Relaxed surfaces of FeNi15Sb4 (P21/m)

Miller indices refer to the conventional cell with roughly a = 4.5 Å, b = 5.2 Å, c = 21.0 Å, beta = 90.2°. A slab's termination, or an adsorbate's site, needn't be the most stable one. Unless it was free, the lattice is the bulk crystal's, which may come from another functional.

A (001) slab (2 Fe, 30 Ni and 8 Sb atoms, net moment 12.1 μB), relaxed in r2SCAN with the first 20 atoms held:
40
Lattice="4.4408 0 0 0 5.2162 0 0 0 33.2696" pbc="T T F"
Ni 3.712 0.025 13.232
Ni 1.458 1.304 13.24
Ni 3.712 2.584 13.232
Sb 1.477 3.912 13.287
Sb 3.066 1.304 15.404
Ni 0.822 2.61 15.41
Ni 3.098 3.912 15.407
Ni 0.822 5.214 15.41
Ni 3.714 0.006 17.552
Ni 1.444 1.304 17.553
Ni 3.714 2.602 17.552
Sb 1.471 3.912 17.551
Sb 3.068 1.304 19.694
Ni 0.824 2.614 19.695
Ni 3.096 3.912 19.696
Ni 0.824 5.21 19.695
Ni 3.717 0.006 21.838
Ni 1.446 1.304 21.838
Ni 3.717 2.602 21.838
Sb 1.474 3.912 21.84
Sb 3.051 1.304 6.942
Ni 0.838 2.684 7.283
Ni 3.035 3.912 7.252
Ni 0.838 5.14 7.283
Ni 1.481 1.304 9.221
Ni 3.73 2.634 9.221
Ni 3.73 5.191 9.221
Fe 1.502 3.912 9.272
Ni 0.765 0.049 11.183
Fe 3.006 1.304 11.181
Ni 0.765 2.559 11.183
Ni 3.072 3.912 11.195
Sb 3.073 1.304 23.95
Ni 0.836 2.641 23.997
Ni 3.093 3.912 23.979
Ni 0.836 5.183 23.997
Ni 1.484 1.304 26.043
Ni 3.733 0.051 26.053
Ni 3.733 2.557 26.053
Sb 1.51 3.912 26.284

A (100) slab (6 Fe, 90 Ni and 24 Sb atoms, net moment 45.7 μB), relaxed in r2SCAN:
120
Lattice="5.2162 0 0 0 21.1066 0 0 0 26.1018" pbc="T T F"
Sb 1.304 5.206 7.013
Sb 1.304 9.499 6.983
Sb 1.304 13.784 6.996
Sb 1.304 18.056 7.052
Ni 3.912 5.228 7.311
Ni 3.912 9.501 7.286
Ni 3.912 13.779 7.295
Ni 3.912 18.04 7.375
Fe 1.304 1.049 7.48
Ni 3.912 1.048 7.476
Ni 2.625 7.366 7.805
Ni 5.199 7.366 7.805
Ni 2.628 11.635 7.795
Ni 5.197 11.635 7.795
Ni 2.626 15.913 7.831
Ni 5.199 15.913 7.831
Ni 2.62 3.093 7.889
Ni 5.205 3.093 7.889
Ni 2.652 20.129 7.991
Ni 5.172 20.129 7.991
Ni 0.035 5.26 9.328
Ni 2.573 5.26 9.328
Ni 0.033 9.505 9.296
Ni 2.575 9.505 9.296
Ni 0.033 13.759 9.305
Ni 2.575 13.759 9.305
Ni 0.019 18.044 9.383
Ni 2.589 18.044 9.383
Ni 0.039 1.004 9.484
Ni 2.569 1.004 9.484
Ni 1.304 7.387 9.988
Sb 3.912 7.384 10.023
Ni 1.304 11.629 9.975
Sb 3.912 11.632 10.013
Ni 1.304 15.875 9.995
Sb 3.912 15.883 10.04
Ni 1.304 3.107 10.05
Sb 3.912 3.15 10.104
Ni 1.304 20.106 10.073
Fe 3.912 20.106 10.111
Fe 1.304 1.006 11.646
Sb 1.304 5.246 11.623
Ni 3.912 5.261 11.615
Sb 1.304 9.507 11.603
Ni 3.912 9.508 11.589
Sb 1.304 13.755 11.605
Ni 3.912 13.751 11.591
Sb 1.304 18.006 11.628
Ni 3.912 18.059 11.608
Ni 3.912 1.009 11.685
Ni 0.035 3.059 12.3
Ni 2.573 3.059 12.3
Ni 0.007 7.383 12.291
Ni 2.601 7.383 12.291
Ni 0.007 11.629 12.289
Ni 2.601 11.629 12.289
Ni 0.005 15.887 12.288
Ni 2.603 15.887 12.288
Ni 2.65 20.143 12.301
Ni 5.174 20.143 12.301
Ni 0.042 0.992 13.801
Ni 2.566 0.992 13.801
Ni 2.614 5.248 13.814
Ni 5.211 5.248 13.814
Ni 2.615 9.506 13.813
Ni 5.209 9.506 13.813
Ni 2.615 13.752 13.811
Ni 5.209 13.752 13.811
Ni 2.644 18.076 13.802
Ni 5.181 18.076 13.802
Ni 1.304 20.126 14.417
Ni 1.304 3.075 14.494
Sb 3.912 3.128 14.473
Ni 1.304 7.384 14.511
Sb 3.912 7.38 14.497
Ni 1.304 11.626 14.513
Sb 3.912 11.628 14.499
Ni 1.304 15.874 14.486
Sb 3.912 15.889 14.479
Fe 3.912 20.128 14.456
Fe 1.304 1.029 15.991
Ni 3.912 1.029 16.028
Sb 1.304 17.985 15.998
Sb 1.304 5.252 16.062
Ni 3.912 5.26 16.107
Sb 1.304 9.502 16.088
Ni 3.912 9.506 16.127
Ni 3.912 13.748 16.114
Sb 1.304 13.751 16.079
Ni 3.912 18.028 16.052
Ni 2.647 20.131 16.618
Ni 5.177 20.131 16.618
Ni 2.627 3.091 16.719
Ni 5.197 3.091 16.719
Ni 2.641 7.376 16.797
Ni 5.183 7.376 16.797
Ni 2.641 11.629 16.806
Ni 5.183 11.629 16.806
Ni 2.644 15.875 16.774
Ni 5.181 15.875 16.774
Ni 0.044 1.006 18.111
Ni 2.564 1.006 18.111
Ni 0.011 18.042 18.213
Ni 2.597 18.042 18.213
Ni 0.018 5.222 18.271
Ni 2.591 5.222 18.271
Ni 0.02 9.499 18.307
Ni 2.588 9.499 18.307
Ni 0.017 13.768 18.297
Ni 2.591 13.768 18.297
Ni 1.304 20.086 18.626
Fe 3.912 20.085 18.622
Ni 1.304 3.095 18.727
Ni 1.304 7.356 18.807
Ni 1.304 11.633 18.816
Ni 1.304 15.907 18.791
Sb 3.912 3.079 19.05
Sb 3.912 7.351 19.106
Sb 3.912 11.636 19.119
Sb 3.912 15.929 19.089

A (001) slab (2 Fe, 30 Ni and 8 Sb atoms, net moment 9.7 μB), relaxed in r2SCAN with the first 24 atoms held:
40
Lattice="4.4408 0 0 0 5.2162 0 0 0 33.246" pbc="T T F"
Ni 1.445 1.304 11.35
Ni 3.737 2.652 11.367
Fe 1.502 3.912 11.363
Ni 3.737 5.172 11.367
Ni 0.771 0.044 13.307
Fe 3.006 1.304 13.311
Ni 0.771 2.564 13.307
Ni 3.063 3.912 13.323
Ni 3.712 0.025 15.355
Ni 1.458 1.304 15.363
Ni 3.712 2.584 15.355
Sb 1.477 3.912 15.41
Sb 3.066 1.304 17.527
Ni 0.822 2.61 17.533
Ni 3.098 3.912 17.53
Ni 0.822 5.214 17.533
Ni 3.714 0.006 19.675
Ni 1.444 1.304 19.676
Ni 3.714 2.602 19.675
Sb 1.471 3.912 19.674
Sb 3.068 1.304 21.817
Ni 0.824 2.614 21.818
Ni 3.096 3.912 21.819
Ni 0.824 5.21 21.818
Sb 1.482 3.912 6.973
Ni 3.708 0.052 7.207
Ni 1.447 1.304 7.222
Ni 3.708 2.556 7.207
Sb 3.034 1.304 9.291
Ni 0.806 2.667 9.312
Ni 3.03 3.912 9.306
Ni 0.806 5.157 9.312
Sb 1.472 3.912 23.931
Ni 3.709 0.034 23.976
Ni 1.451 1.304 23.955
Ni 3.709 2.574 23.976
Ni 0.817 2.657 26.031
Ni 3.065 3.912 26.023
Ni 0.817 5.167 26.031
Sb 3.04 1.304 26.265

A (001) slab (2 Fe, 30 Ni and 8 Sb atoms, net moment 12.9 μB), relaxed in r2SCAN:
40
Lattice="4.4408 0 0 0 5.2162 0 0 0 33.2449" pbc="T T F"
Sb 1.466 3.912 6.98
Ni 3.687 0.052 7.215
Ni 1.44 1.304 7.22
Ni 3.687 2.556 7.215
Sb 3.038 1.304 9.323
Ni 0.8 2.642 9.263
Ni 3.058 3.912 9.29
Ni 0.8 5.183 9.263
Ni 1.4 1.304 11.421
Ni 3.689 2.61 11.436
Sb 1.445 3.912 11.419
Ni 3.689 5.214 11.436
Sb 3.027 1.304 13.55
Ni 0.794 2.634 13.598
Ni 3.049 3.912 13.6
Ni 0.794 5.191 13.598
Ni 1.447 1.304 15.633
Fe 1.504 3.912 15.648
Ni 3.738 2.653 15.653
Ni 3.738 5.171 15.653
Ni 0.769 0.045 17.592
Fe 3.004 1.304 17.597
Ni 0.769 2.563 17.592
Ni 3.061 3.912 17.612
Ni 3.714 0.025 19.647
Ni 1.459 1.304 19.645
Ni 3.714 2.583 19.647
Sb 1.481 3.912 19.695
Ni 0.819 0.002 21.809
Sb 3.063 1.304 21.826
Ni 0.819 2.606 21.809
Ni 3.107 3.912 21.824
Sb 1.47 3.912 23.922
Ni 3.708 0.033 23.982
Ni 1.45 1.304 23.955
Ni 3.708 2.575 23.982
Ni 0.821 2.66 26.029
Ni 3.068 3.912 26.025
Ni 0.821 5.164 26.029
Sb 3.042 1.304 26.265

A (013) slab (6 Fe, 90 Ni and 24 Sb atoms, net moment 37.2 μB), relaxed in r2SCAN:
120
Lattice="4.4408 0 0 -0.0335 26.2748 0 0 0 27.2208" pbc="T T F"
Sb 1.395 15.521 7.23
Ni 0.922 18.039 7.338
Sb 0.758 22.617 7.692
Ni 0.679 13.152 7.942
Sb 3.131 18.987 7.923
Ni 2.924 23.901 7.902
Ni 2.98 21.476 8.034
Sb 1.384 6.106 8.182
Ni 1.483 10.904 8.177
Ni 3.647 16.45 8.286
Ni 0.692 8.65 8.36
Ni 0.638 3.684 8.616
Ni 1.282 1.241 8.727
Ni 2.955 13.93 8.653
Ni 0.771 24.861 8.843
Ni 0.833 20.217 8.854
Ni 3.673 11.612 9.036
Ni 3.613 6.907 9.325
Fe 2.961 9.29 9.268
Ni 1.445 17.178 9.427
Ni 2.972 4.432 9.481
Sb 3.022 25.825 9.471
Ni 3.599 2.021 9.639
Ni 0.734 14.771 9.691
Ni 3.825 23.018 9.904
Fe 1.527 12.418 10.06
Ni 0.699 10.084 10.244
Ni 3.127 20.549 10.162
Ni 3.707 18.105 10.299
Ni 1.393 7.617 10.391
Ni 0.727 5.182 10.588
Sb 3.001 15.599 10.655
Sb 1.413 2.676 10.769
Ni 0.754 0.161 10.855
Ni 1.421 23.907 10.939
Ni 3.735 13.13 10.987
Ni 0.869 21.447 11.057
Ni 2.997 10.832 11.276
Sb 1.436 18.935 11.282
Ni 3.655 8.396 11.452
Sb 2.977 5.905 11.66
Ni 0.755 16.38 11.755
Ni 3.062 0.929 11.906
Ni 3.657 3.446 11.85
Ni 3.63 24.736 11.898
Ni 1.432 13.975 12.008
Sb 3.06 22.199 12.16
Ni 0.721 11.651 12.287
Ni 3.714 19.684 12.411
Sb 1.429 9.148 12.526
Ni 0.737 6.68 12.741
Ni 3.021 17.19 12.678
Ni 1.369 4.196 12.938
Ni 0.787 1.706 13.045
Ni 3.714 14.769 13.02
Sb 1.409 25.469 13.083
Fe 2.95 12.407 13.238
Ni 0.802 22.985 13.225
Ni 1.422 20.505 13.414
Ni 3.661 9.989 13.545
Ni 0.78 17.971 13.676
Ni 3.018 7.454 13.806
Ni 3.639 4.975 13.996
Fe 1.491 15.552 13.983
Sb 3.032 2.49 14.137
Ni 0.726 13.191 14.201
Ni 3.654 26.254 14.176
Ni 3.072 23.764 14.283
Ni 1.42 10.769 14.543
Ni 3.704 21.279 14.48
Sb 3.012 18.812 14.695
Ni 0.727 8.275 14.81
Ni 3.72 16.309 14.934
Sb 1.38 5.761 15.061
Ni 3.009 13.985 15.213
Ni 1.412 0.756 15.315
Ni 0.811 3.224 15.322
Ni 0.784 24.513 15.371
Ni 3.685 11.58 15.466
Sb 1.464 22.055 15.561
Ni 0.785 19.564 15.769
Sb 3.005 9.025 15.938
Ni 1.444 17.128 15.945
Ni 3.572 6.512 16.164
Ni 0.706 14.829 16.234
Ni 3.02 4.052 16.282
Ni 3.721 1.524 16.366
Sb 3.028 25.283 16.452
Sb 1.44 12.361 16.566
Ni 3.714 22.777 16.633
Ni 3.048 20.343 16.83
Ni 0.733 9.855 16.922
Ni 3.741 17.876 16.977
Ni 1.314 7.411 17.059
Fe 2.914 15.541 17.16
Ni 0.616 4.942 17.316
Ni 3.706 13.189 17.529
Ni 0.842 25.939 17.582
Ni 1.469 23.527 17.74
Sb 1.419 2.135 17.75
Ni 2.996 10.782 17.793
Ni 0.827 21.052 17.896
Fe 1.48 18.669 17.953
Ni 0.768 16.348 18.185
Ni 3.669 3.099 18.378
Ni 3.608 7.743 18.367
Ni 3.192 0.443 18.493
Ni 1.486 14.03 18.567
Ni 3.803 24.276 18.605
Ni 0.794 11.51 18.935
Ni 3.748 19.309 18.861
Ni 2.958 17.056 19.044
Sb 3.057 21.853 19.038
Ni 1.461 6.484 19.187
Ni 1.517 4.059 19.318
Sb 1.31 8.973 19.298
Ni 3.762 14.807 19.279
Sb 3.683 5.342 19.529
Ni 3.519 9.921 19.883
Sb 3.046 12.439 19.991

A (012) slab (6 Fe, 90 Ni and 24 Sb atoms, net moment 37.6 μB), relaxed in r2SCAN:
120
Lattice="4.4408 0 0 -0.0335 23.5441 0 0 0 28.6941" pbc="T T F"
Sb 3.065 7.813 7.224
Sb 0.75 11.415 7.434
Ni 2.944 10.275 7.635
Ni 2.951 12.779 7.735
Ni 3.69 15.348 7.939
Sb 3.014 17.792 7.935
Ni 0.641 3.954 8.187
Ni 1.46 6.217 8.326
Sb 0.737 21.392 8.331
Ni 0.801 8.726 8.39
Ni 2.948 20.24 8.432
Ni 2.91 22.748 8.63
Ni 3.756 1.999 8.833
Ni 0.722 13.556 8.756
Ni 1.355 16.038 8.913
Ni 0.774 18.776 9.101
Fe 2.899 4.374 9.176
Ni 3.758 6.701 9.408
Ni 0.714 0.002 9.65
Ni 3.034 9.027 9.606
Ni 3.806 11.464 9.651
Ni 1.432 2.44 9.821
Sb 2.937 14.017 9.894
Ni 3.645 16.567 10.11
Ni 0.714 4.931 10.277
Ni 3.062 18.991 10.409
Fe 1.505 7.293 10.499
Ni 3.766 21.433 10.519
Ni 0.794 9.671 10.647
Sb 2.956 0.441 10.783
Ni 1.393 12.138 10.81
Ni 3.656 3.013 11.079
Ni 0.73 14.685 11.077
Sb 1.391 17.188 11.232
Ni 3.01 5.488 11.405
Ni 0.792 19.678 11.482
Ni 3.747 7.792 11.623
Ni 1.369 22.107 11.693
Sb 2.999 10.296 11.796
Ni 0.74 1.088 11.989
Ni 3.665 12.761 12.003
Ni 3.026 15.258 12.224
Sb 1.446 3.541 12.276
Ni 3.666 17.728 12.493
Ni 0.742 6.079 12.559
Sb 3.006 20.229 12.662
Ni 1.436 8.408 12.763
Ni 3.637 22.699 12.905
Ni 0.759 10.83 12.999
Ni 3.041 1.633 13.171
Sb 1.42 13.353 13.165
Ni 3.685 4.206 13.432
Ni 0.769 15.864 13.403
Ni 1.382 18.338 13.643
Fe 2.962 6.629 13.667
Ni 3.711 8.98 13.936
Ni 0.76 20.804 13.87
Ni 3.009 11.415 14.126
Sb 1.395 23.285 14.082
Ni 3.674 13.953 14.338
Ni 0.767 2.226 14.356
Ni 1.431 4.765 14.568
Sb 3.012 16.439 14.612
Ni 0.73 7.199 14.759
Ni 3.648 18.919 14.825
Fe 1.479 9.55 15.027
Ni 3.026 21.385 15.051
Ni 3.672 0.316 15.292
Ni 0.756 11.973 15.262
Sb 3.021 2.827 15.529
Ni 1.4 14.546 15.523
Ni 3.682 5.349 15.695
Ni 0.77 17.024 15.789
Ni 3.005 7.771 15.931
Sb 1.401 19.494 16.032
Ni 3.699 10.1 16.135
Ni 0.742 21.995 16.201
Sb 2.994 12.638 16.418
Ni 1.414 0.921 16.47
Ni 0.775 3.418 16.691
Ni 3.701 15.091 16.706
Sb 1.442 5.883 16.899
Ni 3.039 17.617 17.001
Ni 0.694 8.387 17.071
Ni 3.615 20.045 17.212
Ni 1.431 10.691 17.29
Sb 3.016 22.535 17.462
Ni 3.71 1.494 17.617
Ni 0.785 13.166 17.615
Ni 3.048 4.041 17.885
Sb 1.484 15.738 17.911
Ni 3.647 6.508 18.047
Fe 2.936 8.886 18.195
Ni 0.641 18.29 18.175
Ni 1.345 20.733 18.285
Ni 3.727 11.249 18.417
Ni 0.762 23.157 18.584
Sb 1.504 2.162 18.8
Ni 3.009 13.739 18.873
Ni 0.635 4.715 19.043
Ni 3.727 16.177 19.045
Ni 1.406 7.152 19.088
Ni 0.682 9.479 19.286
Fe 1.542 11.805 19.518
Ni 3.633 20.947 19.593
Ni 3.086 0.141 19.781
Ni 3.719 2.624 19.938
Ni 0.685 14.18 19.861
Ni 1.497 16.976 20.064
Ni 3.64 7.453 20.304
Ni 1.46 19.483 20.263
Ni 2.981 9.962 20.368
Sb 3.67 18.331 20.363
Ni 3.8 12.225 20.507
Ni 0.751 0.831 20.755
Sb 1.393 21.931 20.759
Ni 1.49 3.4 20.959
Ni 1.497 5.904 21.059
Sb 3.691 4.764 21.26
Sb 1.376 8.366 21.471

A (102) slab (6 Fe, 90 Ni and 24 Sb atoms, net moment 29.5 μB), relaxed in r2SCAN:
120
Lattice="5.2162 0 0 0 22.8862 0 0 0 26.3904" pbc="T T F"
Sb 1.304 7.611 7.137
Ni 0.038 5.342 7.335
Ni 2.57 5.342 7.335
Sb 3.912 0.571 7.514
Ni 3.912 7.439 7.456
Ni 1.304 0.543 7.798
Ni 0.064 2.763 7.89
Ni 2.545 2.763 7.89
Sb 3.912 14.283 8.122
Ni 2.637 18.863 8.246
Ni 5.187 18.863 8.246
Ni 1.304 14.203 8.34
Fe 1.304 20.906 8.417
Ni 3.912 20.942 8.39
Sb 1.304 11.503 8.64
Ni 2.633 9.261 8.665
Ni 5.191 9.261 8.665
Ni 0.026 16.45 8.664
Ni 2.583 16.45 8.664
Ni 3.912 11.504 8.883
Sb 3.912 4.41 9.264
Ni 1.304 4.491 9.264
Ni 0.044 6.752 9.347
Ni 2.565 6.752 9.347
Ni 0.005 22.545 9.713
Ni 2.603 22.545 9.713
Ni 3.912 1.844 9.956
Sb 1.304 1.916 9.974
Ni 1.304 17.994 10.089
Fe 3.912 17.952 10.124
Ni 2.623 13.215 10.224
Ni 5.202 13.215 10.224
Ni 0.031 20.062 10.312
Ni 2.577 20.062 10.312
Sb 1.304 15.419 10.634
Ni 3.912 15.468 10.606
Ni 1.304 8.47 10.708
Sb 3.912 8.45 10.753
Ni 0.026 10.689 10.812
Ni 2.582 10.689 10.812
Ni 2.614 3.604 11.382
Ni 5.21 3.604 11.382
Ni 3.912 5.849 11.44
Sb 1.304 5.84 11.495
Ni 1.304 21.707 11.705
Sb 3.912 21.761 11.788
Ni 0.001 1.056 12.003
Ni 2.607 1.056 12.003
Ni 2.652 17.127 12.12
Ni 5.173 17.127 12.12
Ni 1.304 12.403 12.233
Sb 3.912 12.391 12.29
Fe 1.304 19.202 12.313
Ni 3.912 19.193 12.348
Ni 2.652 14.64 12.627
Ni 5.172 14.64 12.627
Ni 0.007 7.571 12.849
Ni 2.601 7.571 12.849
Sb 1.304 9.825 12.957
Ni 3.912 9.816 12.959
Ni 1.304 2.768 13.431
Sb 3.912 2.76 13.433
Ni 2.615 5.013 13.541
Ni 5.209 5.013 13.541
Ni 0.044 20.831 13.764
Ni 2.564 20.831 13.764
Ni 1.304 16.278 14.043
Sb 1.304 0.193 14.1
Fe 3.912 16.269 14.078
Ni 3.912 0.182 14.158
Ni 0.044 18.344 14.27
Ni 2.565 18.344 14.27
Ni 2.609 11.529 14.388
Ni 5.215 11.529 14.388
Sb 1.304 13.71 14.602
Ni 3.912 13.764 14.685
Ni 1.304 6.736 14.95
Sb 3.912 6.745 14.896
Ni 0.006 8.98 15.008
Ni 2.602 8.98 15.008
Ni 2.634 1.896 15.579
Ni 5.19 1.896 15.579
Sb 1.304 4.134 15.638
Ni 3.912 4.115 15.682
Ni 1.304 20.003 15.785
Sb 3.912 20.052 15.757
Ni 2.639 15.409 16.079
Ni 5.185 15.409 16.079
Ni 0.014 22.256 16.166
Ni 2.594 22.256 16.166
Fe 1.304 17.519 16.266
Ni 3.912 17.477 16.301
Ni 1.304 10.741 16.434
Sb 3.912 10.669 16.416
Ni 2.613 12.926 16.677
Ni 5.211 12.926 16.677
Ni 2.652 5.833 17.043
Ni 5.173 5.833 17.043
Ni 3.912 8.094 17.126
Sb 1.304 8.174 17.127
Ni 1.304 1.081 17.508
Ni 0.025 3.324 17.725
Ni 2.583 3.324 17.725
Ni 2.634 19.021 17.726
Ni 5.191 19.021 17.726
Sb 3.912 1.082 17.75
Ni 1.304 14.53 18
Fe 3.912 14.565 17.974
Ni 0.029 16.608 18.145
Ni 2.579 16.608 18.145
Ni 3.912 21.268 18.05
Sb 1.304 21.188 18.269
Ni 2.672 9.822 18.5
Ni 5.153 9.822 18.5
Ni 3.912 12.042 18.593
Ni 1.304 5.146 18.934
Sb 1.304 12.014 18.877
Ni 2.646 7.243 19.055
Ni 5.178 7.243 19.055
Sb 3.912 4.974 19.253

A (014) slab (6 Fe, 90 Ni and 24 Sb atoms, net moment 39.3 μB), relaxed in r2SCAN with the first 52 atoms held:
120
Lattice="4.4408 0 0 -0.0335 29.6788 0 0 0 27.3801" pbc="T T F"
Sb 3.003 20.803 11.314
Ni 3.68 0.278 11.425
Ni 3.029 9.383 11.601
Ni 0.762 14.999 11.585
Sb 1.407 24.161 11.662
Ni 0.788 3.637 11.777
Ni 3.652 18.366 11.893
Sb 3.001 27.52 12.008
Ni 3.679 7.004 12.085
Ni 1.412 12.62 12.069
Ni 0.76 21.725 12.245
Sb 1.438 1.199 12.356
Ni 0.737 10.342 12.548
Ni 3.016 15.904 12.49
Ni 3.65 25.083 12.593
Sb 3.033 4.56 12.702
Ni 1.376 19.279 12.821
Ni 0.757 28.441 12.941
Ni 3.704 13.556 13.039
Sb 1.443 7.899 13.069
Ni 3.03 22.639 13.167
Ni 3.68 2.12 13.289
Fe 2.972 11.225 13.447
Ni 0.762 16.798 13.405
Ni 1.379 25.996 13.515
Ni 0.788 5.474 13.635
Ni 3.652 20.196 13.745
Fe 1.469 14.444 13.933
Ni 3.029 29.353 13.865
Ni 3.679 8.872 13.975
Ni 0.76 23.55 14.091
Ni 1.41 3.031 14.213
Ni 0.737 12.114 14.341
Sb 2.997 17.771 14.312
Ni 3.65 26.908 14.439
Ni 3.065 6.391 14.559
Sb 1.408 21.11 14.678
Ni 0.791 0.587 14.787
Ni 3.704 15.327 14.832
Ni 1.425 9.766 14.89
Sb 3.003 24.47 15.024
Ni 3.68 3.945 15.135
Ni 3.029 13.05 15.311
Ni 0.762 18.666 15.295
Sb 1.407 27.828 15.372
Ni 0.788 7.304 15.487
Ni 3.652 22.033 15.603
Sb 3.034 1.509 15.718
Ni 3.679 10.671 15.795
Ni 1.412 16.287 15.779
Ni 0.76 25.392 15.955
Sb 1.438 4.867 16.066
Sb 0.706 27.102 7.492
Ni 2.88 28.442 7.513
Ni 2.93 26.071 8.009
Ni 0.712 11.349 8.151
Sb 3.03 23.624 8.26
Ni 0.726 29.471 8.331
Ni 1.519 9.087 8.58
Ni 2.959 12.107 8.825
Sb 3.003 0.825 8.944
Ni 0.723 6.836 9.047
Ni 3.739 21.35 9.04
Ni 0.776 24.94 9.114
Sb 1.365 4.269 9.29
Ni 3.714 9.91 9.357
Ni 3.109 18.988 9.598
Ni 3.776 27.936 9.648
Ni 0.769 13.067 9.736
Fe 2.988 7.607 9.826
Ni 1.382 22.36 9.761
Ni 0.79 1.832 9.908
Ni 3.621 5.223 10.249
Ni 3.536 16.557 10.223
Fe 1.514 10.811 10.309
Ni 0.818 19.96 10.328
Ni 3.062 25.603 10.266
Sb 2.986 14.142 10.407
Ni 1.405 28.981 10.554
Ni 0.731 8.506 10.705
Sb 1.309 17.497 10.746
Ni 3.678 23.254 10.73
Ni 3.039 2.734 10.77
Ni 0.802 26.584 11.065
Ni 1.421 6.072 11.203
Ni 3.705 11.689 11.161
Ni 0.736 13.981 16.219
Ni 3.02 19.598 16.178
Ni 3.605 28.764 16.315
Ni 0.763 2.416 16.65
Sb 3.132 8.173 16.635
Ni 1.402 22.935 16.61
Ni 3.71 17.164 16.675
Ni 3.003 26.367 16.826
Sb 1.454 11.527 16.973
Ni 1.379 0.067 17.115
Ni 3.623 5.71 17.052
Fe 2.927 14.858 17.071
Ni 0.82 20.447 17.131
Ni 0.905 9.112 17.157
Ni 3.651 23.838 17.472
Ni 3.059 3.31 17.619
Ni 3.672 12.603 17.644
Fe 1.453 18.063 17.555
Ni 0.632 27.412 17.732
Ni 1.332 6.682 17.782
Ni 0.727 15.76 18.023
Sb 3.075 21.401 18.09
Ni 3.665 0.729 18.266
Ni 0.702 4.32 18.34
Ni 3.718 18.834 18.333
Sb 1.438 24.845 18.436
Ni 1.482 13.563 18.555
Ni 2.922 16.583 18.8
Ni 3.682 25.878 19.049
Sb 1.411 2.046 19.12
Ni 3.729 14.321 19.229
Ni 1.477 29.277 19.371
Ni 1.527 26.906 19.867
Sb 3.701 28.246 19.888

A (101) slab (6 Fe, 90 Ni and 24 Sb atoms, net moment 38.8 μB), relaxed in r2SCAN with the first 48 atoms held:
120
Lattice="5.2162 0 0 0 21.5618 0 0 0 27.9987" pbc="T T F"
Ni 3.912 7.749 11.515
Sb 1.304 7.752 11.487
Ni 0.006 5.523 11.682
Ni 2.602 5.523 11.682
Ni 0.044 20.545 11.846
Ni 2.564 20.545 11.846
Ni 1.304 18.492 12.106
Fe 3.912 18.493 12.165
Ni 3.912 11.942 12.392
Sb 1.304 11.95 12.366
Ni 0.006 9.719 12.561
Ni 2.602 9.719 12.561
Ni 2.61 3.11 12.76
Ni 5.214 3.11 12.76
Ni 1.304 0.856 12.94
Sb 3.912 0.898 12.967
Sb 1.304 16.125 13.232
Ni 3.912 16.167 13.26
Ni 0.002 13.913 13.439
Ni 2.606 13.913 13.439
Ni 2.614 7.304 13.638
Ni 5.21 7.304 13.638
Ni 1.304 5.081 13.807
Sb 3.912 5.073 13.834
Fe 1.304 20.092 14.035
Ni 3.912 20.093 14.093
Ni 2.652 18.04 14.353
Ni 5.172 18.04 14.353
Ni 2.614 11.5 14.518
Ni 5.21 11.5 14.518
Ni 1.304 9.275 14.684
Sb 3.912 9.271 14.712
Sb 1.304 2.645 14.956
Ni 3.912 2.642 14.988
Ni 0.025 0.388 15.144
Ni 2.584 0.388 15.144
Ni 2.633 15.728 15.402
Ni 5.192 15.728 15.402
Ni 1.304 13.473 15.558
Sb 3.912 13.47 15.591
Sb 1.304 6.845 15.834
Ni 3.912 6.841 15.862
Ni 0.006 4.615 16.029
Ni 2.602 4.615 16.029
Ni 0.044 19.637 16.193
Ni 2.564 19.637 16.193
Ni 1.304 17.584 16.453
Fe 3.912 17.585 16.512
Sb 1.304 8.821 6.943
Ni 3.912 8.707 7.295
Ni 0.04 6.615 7.463
Ni 2.568 6.615 7.463
Sb 1.304 12.935 7.852
Ni 2.612 10.685 8.209
Ni 5.212 10.685 8.209
Ni 3.912 12.866 8.15
Ni 0.059 4.087 8.449
Ni 2.549 4.087 8.449
Sb 3.912 1.841 8.478
Ni 1.304 1.865 8.749
Sb 1.304 17.075 8.75
Ni 3.912 16.984 9.05
Ni 2.623 14.833 9.1
Ni 5.202 14.833 9.1
Ni 0.033 8.292 9.267
Ni 2.575 8.292 9.267
Ni 1.304 6.033 9.476
Sb 3.912 5.965 9.494
Fe 1.304 20.987 9.84
Ni 3.912 21.016 9.815
Ni 2.668 18.909 10.047
Ni 5.157 18.909 10.047
Ni 0.032 12.437 10.12
Ni 2.576 12.437 10.12
Ni 1.304 10.216 10.338
Sb 3.912 10.217 10.373
Ni 3.912 3.516 10.619
Sb 1.304 3.589 10.623
Ni 0.009 1.295 10.782
Ni 2.599 1.295 10.782
Ni 0.013 16.611 11.04
Ni 2.595 16.611 11.04
Ni 1.304 14.372 11.212
Sb 3.912 14.359 11.254
Sb 1.304 11.012 16.706
Ni 3.912 10.999 16.739
Ni 2.638 8.785 16.965
Ni 5.186 8.785 16.965
Ni 0.012 2.258 17.137
Ni 2.596 2.258 17.137
Ni 1.304 0.012 17.283
Sb 3.912 0.034 17.277
Sb 1.304 15.152 17.529
Ni 3.912 15.203 17.596
Ni 2.644 12.94 17.818
Ni 5.18 12.94 17.818
Ni 0.028 6.418 18.004
Ni 2.58 6.418 18.004
Ni 1.304 4.174 18.132
Sb 3.912 4.24 18.319
Fe 1.304 19.254 18.326
Ni 3.912 19.217 18.376
Ni 2.642 17.123 18.583
Ni 5.182 17.123 18.583
Ni 1.304 8.392 18.945
Ni 0.016 10.572 18.877
Ni 2.592 10.572 18.877
Ni 3.912 1.728 19.221
Sb 3.912 8.324 19.231
Ni 2.626 21.025 19.422
Ni 5.198 21.025 19.422
Sb 1.304 1.701 19.451
Ni 0.011 14.751 19.705
Ni 2.597 14.751 19.705
Ni 1.304 12.556 19.802
Sb 3.912 12.511 20.101
Ni 0.02 18.733 20.343
Ni 2.588 18.733 20.343
Ni 1.304 16.663 20.547
Fe 3.912 16.669 20.54
